Relaxed surfaces of Rh4Ge3Sb (Pm)

Miller indices refer to the conventional cell with roughly a = 5.7 Å, b = 3.5 Å, c = 6.5 Å, beta = 90.2°. A slab's termination, or an adsorbate's site, needn't be the most stable one. Unless it was free, the lattice is the bulk crystal's, which may come from another functional.

A (010) slab with Ge2Rh6Sb4 beyond the crystal's formula (8 Ge, 14 Rh and 6 Sb atoms), relaxed in r2SCAN:
28
Lattice="5.6707 0 0 -0.0148 6.4331 0 0 0 24.9112" pbc="T T F"
Sb 4.613 1.5 6.851
Sb 1.774 5.531 6.878
Rh 2.806 3.243 7.544
Rh 5.648 3.773 7.544
Rh 0.072 0.038 8.842
Rh 2.948 0.591 8.823
Ge 1.132 2.275 8.989
Ge 3.98 4.718 8.986
Rh 0.003 3.71 10.65
Ge 4.599 1.394 10.668
Rh 2.876 3.186 10.655
Sb 1.768 5.614 10.683
Rh 2.876 0.709 12.456
Ge 1.124 2.413 12.456
Ge 4.044 4.508 12.456
Rh 5.62 6.429 12.456
Ge 4.599 1.394 14.243
Sb 1.768 5.614 14.229
Rh 2.876 3.186 14.256
Rh 0.003 3.71 14.261
Ge 1.132 2.275 15.922
Ge 3.98 4.718 15.925
Rh 0.072 0.038 16.07
Rh 2.948 0.591 16.088
Rh 2.806 3.243 17.367
Rh 5.648 3.773 17.367
Sb 1.774 5.531 18.034
Sb 4.613 1.5 18.061

A (010) slab with Rh4Sb4 beyond the crystal's formula (18 Ge, 28 Rh and 10 Sb atoms), relaxed in r2SCAN:
56
Lattice="5.6707 0 0 -0.0296 12.8661 0 0 0 24.9112" pbc="T T F"
Sb 1.805 5.555 6.847
Sb 4.599 7.94 6.859
Sb 1.765 11.974 6.899
Ge 4.615 1.646 7.35
Rh 2.813 3.245 7.449
Rh 5.641 3.794 7.477
Rh 5.639 10.21 7.549
Rh 2.79 9.679 7.56
Rh 0.07 0.059 8.804
Rh 2.94 0.609 8.837
Rh 0.041 6.43 8.829
Rh 2.92 7.002 8.811
Ge 1.172 2.35 8.984
Ge 3.961 4.666 8.983
Ge 1.105 8.671 8.969
Ge 3.973 11.166 8.984
Rh 2.859 9.593 10.623
Rh -0.013 10.121 10.629
Ge 4.611 1.385 10.703
Rh 2.878 3.178 10.715
Rh 0 3.698 10.69
Sb 1.761 5.608 10.675
Ge 4.581 7.805 10.651
Sb 1.747 12.022 10.68
Rh 2.87 0.68 12.456
Ge 1.125 2.371 12.456
Ge 4.017 4.569 12.456
Rh 5.63 6.433 12.456
Rh 2.863 7.133 12.456
Ge 1.114 8.848 12.456
Ge 4.032 10.882 12.456
Rh 5.599 12.809 12.456
Ge 4.611 1.385 14.208
Rh 2.878 3.178 14.196
Rh 0 3.698 14.221
Sb 1.761 5.608 14.237
Sb 1.747 12.022 14.232
Ge 4.581 7.805 14.26
Rh 2.859 9.593 14.288
Rh -0.013 10.121 14.282
Ge 1.172 2.35 15.927
Ge 3.961 4.666 15.929
Ge 1.105 8.671 15.943
Ge 3.973 11.166 15.927
Rh 0.07 0.059 16.107
Rh 2.94 0.609 16.074
Rh 0.041 6.43 16.082
Rh 2.92 7.002 16.1
Rh 5.641 3.794 17.435
Rh 2.79 9.679 17.351
Rh 5.639 10.21 17.362
Rh 2.813 3.245 17.462
Ge 4.615 1.646 17.562
Sb 1.765 11.974 18.012
Sb 1.805 5.555 18.064
Sb 4.599 7.94 18.052

A (010) slab with Rh4Sb4 beyond the crystal's formula (18 Ge, 28 Rh and 10 Sb atoms), relaxed in r2SCAN:
56
Lattice="6.4331 0 0 0.0261 11.3415 0 0 0 24.9112" pbc="T T F"
Sb 1.512 6.717 6.848
Sb 5.553 3.893 6.872
Sb 5.577 9.523 6.872
Ge 1.656 1.062 7.351
Rh 3.789 0.011 7.495
Rh 3.242 2.868 7.492
Rh 3.788 5.687 7.539
Rh 3.271 8.519 7.525
Rh 0.581 2.731 8.815
Rh 0.049 5.604 8.841
Rh 0.615 8.4 8.827
Rh 0.052 11.28 8.789
Ge 4.687 1.685 8.977
Ge 2.292 4.524 8.977
Ge 4.734 7.352 8.985
Ge 2.329 10.188 8.986
Ge 1.375 1.062 10.683
Rh 3.172 2.787 10.677
Sb 5.604 3.895 10.68
Rh 3.712 5.661 10.65
Ge 1.402 6.733 10.671
Rh 3.194 8.456 10.658
Sb 5.625 9.571 10.671
Rh 3.717 11.332 10.683
Rh 6.394 0.032 12.456
Ge 4.523 1.646 12.456
Rh 0.693 2.788 12.456
Ge 2.402 4.546 12.456
Rh 6.431 5.702 12.456
Ge 4.526 7.29 12.456
Rh 0.707 8.466 12.456
Ge 2.414 10.191 12.456
Ge 1.375 1.062 14.228
Rh 3.172 2.787 14.234
Sb 5.604 3.895 14.232
Ge 1.402 6.733 14.24
Sb 5.625 9.571 14.24
Rh 3.717 11.332 14.228
Rh 3.712 5.661 14.261
Rh 3.194 8.456 14.253
Ge 4.687 1.685 15.934
Ge 2.292 4.524 15.935
Ge 4.734 7.352 15.926
Ge 2.329 10.188 15.925
Rh 0.581 2.731 16.096
Rh 0.049 5.604 16.07
Rh 0.615 8.4 16.084
Rh 0.052 11.28 16.123
Rh 3.789 0.011 17.416
Rh 3.242 2.868 17.419
Rh 3.788 5.687 17.373
Rh 3.271 8.519 17.386
Ge 1.656 1.062 17.56
Sb 5.553 3.893 18.039
Sb 5.577 9.523 18.039
Sb 1.512 6.717 18.063

A (010) slab with GeSb beyond the crystal's formula (22 Ge, 28 Rh and 8 Sb atoms), relaxed in r2SCAN:
58
Lattice="8.5659 0 0 1.0772 8.5176 0 0 0 28.4349" pbc="T T F"
Ge 6.961 0.486 8.186
Sb 5.208 2.669 8.479
Sb 1.696 6.469 8.574
Ge 0.418 1.898 8.891
Rh 4.48 0.122 9.134
Rh 2.744 2.493 9.224
Ge 5.399 6.215 9.235
Rh 7.709 6.794 9.173
Rh 9.049 4.282 9.272
Rh 7.123 2.401 10.537
Rh 1.125 8.487 10.519
Rh 4.812 4.257 10.609
Rh 3.447 6.742 10.59
Ge 2.56 0.64 10.664
Ge 2.362 4.357 10.714
Ge 7.283 4.891 10.763
Ge 6.122 0.03 10.872
Ge 0.315 1.664 12.372
Rh 2.729 2.431 12.393
Sb 5.313 2.363 12.411
Rh 9.043 4.156 12.422
Sb 1.569 6.622 12.416
Ge 5.09 5.957 12.484
Rh 5.296 8.427 12.541
Rh 7.542 6.663 12.554
Ge 6.071 0.044 14.217
Ge 2.445 0.747 14.217
Rh 7.189 2.462 14.217
Ge 2.261 4.2 14.217
Rh 4.735 4.219 14.217
Ge 7.321 4.862 14.217
Rh 3.416 6.787 14.217
Rh 9.61 8.507 14.217
Rh 7.542 6.663 15.881
Rh 5.296 8.427 15.894
Rh 2.729 2.431 16.042
Sb 5.313 2.363 16.024
Rh 9.043 4.156 16.012
Ge 5.09 5.957 15.951
Sb 1.569 6.622 16.018
Ge 0.315 1.664 16.063
Ge 6.122 0.03 17.563
Ge 2.362 4.357 17.721
Ge 7.283 4.891 17.672
Ge 2.56 0.64 17.771
Rh 4.812 4.257 17.826
Rh 3.447 6.742 17.845
Rh 7.123 2.401 17.898
Rh 1.125 8.487 17.916
Rh 2.744 2.493 19.211
Rh 9.049 4.282 19.163
Ge 5.399 6.215 19.2
Rh 4.48 0.122 19.301
Rh 7.709 6.794 19.262
Ge 0.418 1.898 19.544
Sb 1.696 6.469 19.861
Sb 5.208 2.669 19.956
Ge 6.961 0.486 20.249

A (010) slab with Ge3Sb beyond the crystal's formula (24 Ge, 28 Rh and 8 Sb atoms), relaxed in r2SCAN:
60
Lattice="8.5659 0 0 1.0772 8.5176 0 0 0 28.4349" pbc="T T F"
Ge 7.373 4.622 7.535
Ge 6.98 0.427 8.159
Sb 5.229 2.718 8.526
Sb 1.746 6.447 8.588
Ge 0.43 1.803 8.881
Rh 7.653 6.647 8.955
Rh 4.528 0.117 9.066
Rh 2.732 2.535 9.211
Rh 8.972 4.195 9.205
Ge 5.329 6.229 9.25
Rh 7.111 2.421 10.522
Rh 9.611 8.427 10.499
Ge 2.567 0.659 10.629
Rh 4.807 4.288 10.648
Rh 3.445 6.785 10.635
Ge 2.363 4.388 10.722
Ge 7.293 4.905 10.81
Ge 6.097 0.012 10.856
Ge 0.3 1.662 12.351
Rh 2.721 2.43 12.368
Sb 5.317 2.351 12.403
Sb 1.557 6.632 12.43
Rh 9.046 4.158 12.451
Ge 5.084 5.979 12.506
Rh 5.284 8.442 12.529
Rh 7.544 6.683 12.558
Rh 8.521 0.006 14.217
Ge 6.051 0.064 14.217
Ge 2.431 0.767 14.217
Rh 7.184 2.464 14.217
Ge 2.284 4.183 14.217
Rh 4.735 4.219 14.217
Ge 7.297 4.874 14.217
Rh 3.409 6.802 14.217
Ge 5.084 5.979 15.929
Rh 7.544 6.683 15.877
Rh 5.284 8.442 15.906
Sb 5.317 2.351 16.032
Rh 9.046 4.158 15.984
Sb 1.557 6.632 16.005
Ge 0.3 1.662 16.084
Rh 2.721 2.43 16.067
Ge 6.097 0.012 17.579
Ge 7.293 4.905 17.625
Ge 2.363 4.388 17.713
Ge 2.567 0.659 17.806
Rh 4.807 4.288 17.787
Rh 3.445 6.785 17.8
Rh 7.111 2.421 17.913
Rh 9.611 8.427 17.936
Rh 2.732 2.535 19.224
Rh 8.972 4.195 19.23
Ge 5.329 6.229 19.185
Rh 4.528 0.117 19.369
Rh 7.653 6.647 19.48
Ge 0.43 1.803 19.554
Sb 1.746 6.447 19.847
Sb 5.229 2.718 19.909
Ge 6.98 0.427 20.276
Ge 7.373 4.622 20.9

A (010) slab with Ge5Rh2Sb beyond the crystal's formula (20 Ge, 22 Rh and 6 Sb atoms), relaxed in r2SCAN:
48
Lattice="8.5659 0 0 1.0772 8.5176 0 0 0 24.9112" pbc="T T F"
Ge 6.294 7.198 7.087
Ge 2.755 0.654 7.274
Rh 3.812 6.756 7.354
Ge 2.808 4.555 7.619
Sb 5.484 2.387 8.621
Sb 1.521 6.919 8.591
Rh 2.823 2.477 8.836
Rh 0.684 4.376 9.033
Rh 4.271 0.02 9.103
Ge 5.24 5.982 9.122
Rh 7.567 6.82 9.124
Ge 0.509 1.97 9.285
Rh 8.557 0.045 10.635
Rh 4.76 4.197 10.644
Rh 3.405 6.782 10.579
Ge 6.106 0.143 10.728
Ge 2.525 0.716 10.736
Rh 7.206 2.568 10.683
Ge 2.348 4.394 10.74
Ge 7.375 4.975 10.69
Ge 0.33 1.749 12.456
Sb 5.328 2.385 12.456
Rh 2.747 2.498 12.456
Rh 9.084 4.23 12.456
Ge 5.086 5.995 12.456
Sb 1.605 6.679 12.456
Rh 7.565 6.729 12.456
Rh 5.32 8.475 12.456
Ge 6.106 0.143 14.184
Ge 2.525 0.716 14.175
Rh 7.206 2.568 14.228
Ge 2.348 4.394 14.171
Ge 7.375 4.975 14.221
Rh 8.557 0.045 14.276
Rh 4.76 4.197 14.268
Rh 3.405 6.782 14.333
Ge 0.509 1.97 15.626
Rh 4.271 0.02 15.809
Ge 5.24 5.982 15.789
Rh 7.567 6.82 15.787
Rh 0.684 4.376 15.878
Rh 2.823 2.477 16.076
Sb 5.484 2.387 16.29
Sb 1.521 6.919 16.32
Ge 2.808 4.555 17.292
Ge 2.755 0.654 17.637
Rh 3.812 6.756 17.557
Ge 6.294 7.198 17.825

A (010) slab with GeRh2Sb beyond the crystal's formula (10 Ge, 14 Rh and 4 Sb atoms), relaxed in r2SCAN:
28
Lattice="5.6707 0 0 -0.0148 6.4331 0 0 0 24.9112" pbc="T T F"
Sb 1.795 5.56 6.861
Ge 4.613 1.647 7.35
Rh 2.808 3.247 7.468
Rh 5.644 3.791 7.486
Rh 0.052 0.021 8.791
Rh 2.928 0.582 8.808
Ge 1.16 2.315 8.971
Ge 3.97 4.681 8.978
Ge 4.611 1.364 10.684
Rh 2.881 3.154 10.682
Rh 0.002 3.681 10.678
Sb 1.757 5.588 10.666
Rh 2.879 0.665 12.456
Ge 1.138 2.372 12.456
Ge 4.015 4.522 12.456
Rh 5.63 6.386 12.456
Ge 4.611 1.364 14.228
Rh 2.881 3.154 14.229
Rh 0.002 3.681 14.233
Sb 1.757 5.588 14.245
Ge 1.16 2.315 15.94
Ge 3.97 4.681 15.933
Rh 0.052 0.021 16.12
Rh 2.928 0.582 16.103
Rh 2.808 3.247 17.443
Rh 5.644 3.791 17.426
Ge 4.613 1.647 17.562
Sb 1.795 5.56 18.05

A (010) slab with GeRh6Sb5 beyond the crystal's formula (7 Ge, 14 Rh and 7 Sb atoms), relaxed in r2SCAN:
28
Lattice="5.6707 0 0 -0.0148 6.4331 0 0 0 24.9112" pbc="T T F"
Sb 1.131 2.405 6.832
Sb 3.981 4.629 6.861
Rh 0.08 0.094 7.322
Rh 2.996 0.633 7.285
Ge 4.599 1.423 8.949
Rh 2.831 3.181 8.942
Rh 5.633 3.72 8.896
Sb 1.787 5.583 8.919
Rh 2.879 0.675 10.72
Ge 1.108 2.365 10.675
Ge 4.012 4.567 10.688
Rh 5.636 6.431 10.704
Ge 4.61 1.419 12.456
Rh 2.849 3.182 12.456
Rh 5.648 3.709 12.456
Sb 1.765 5.575 12.456
Rh 2.879 0.675 14.192
Ge 1.108 2.365 14.236
Ge 4.012 4.567 14.223
Rh 5.636 6.431 14.208
Ge 4.599 1.423 15.962
Rh 2.831 3.181 15.969
Rh 5.633 3.72 16.015
Sb 1.787 5.583 15.993
Rh 0.08 0.094 17.589
Rh 2.996 0.633 17.626
Sb 1.131 2.405 18.079
Sb 3.981 4.629 18.05
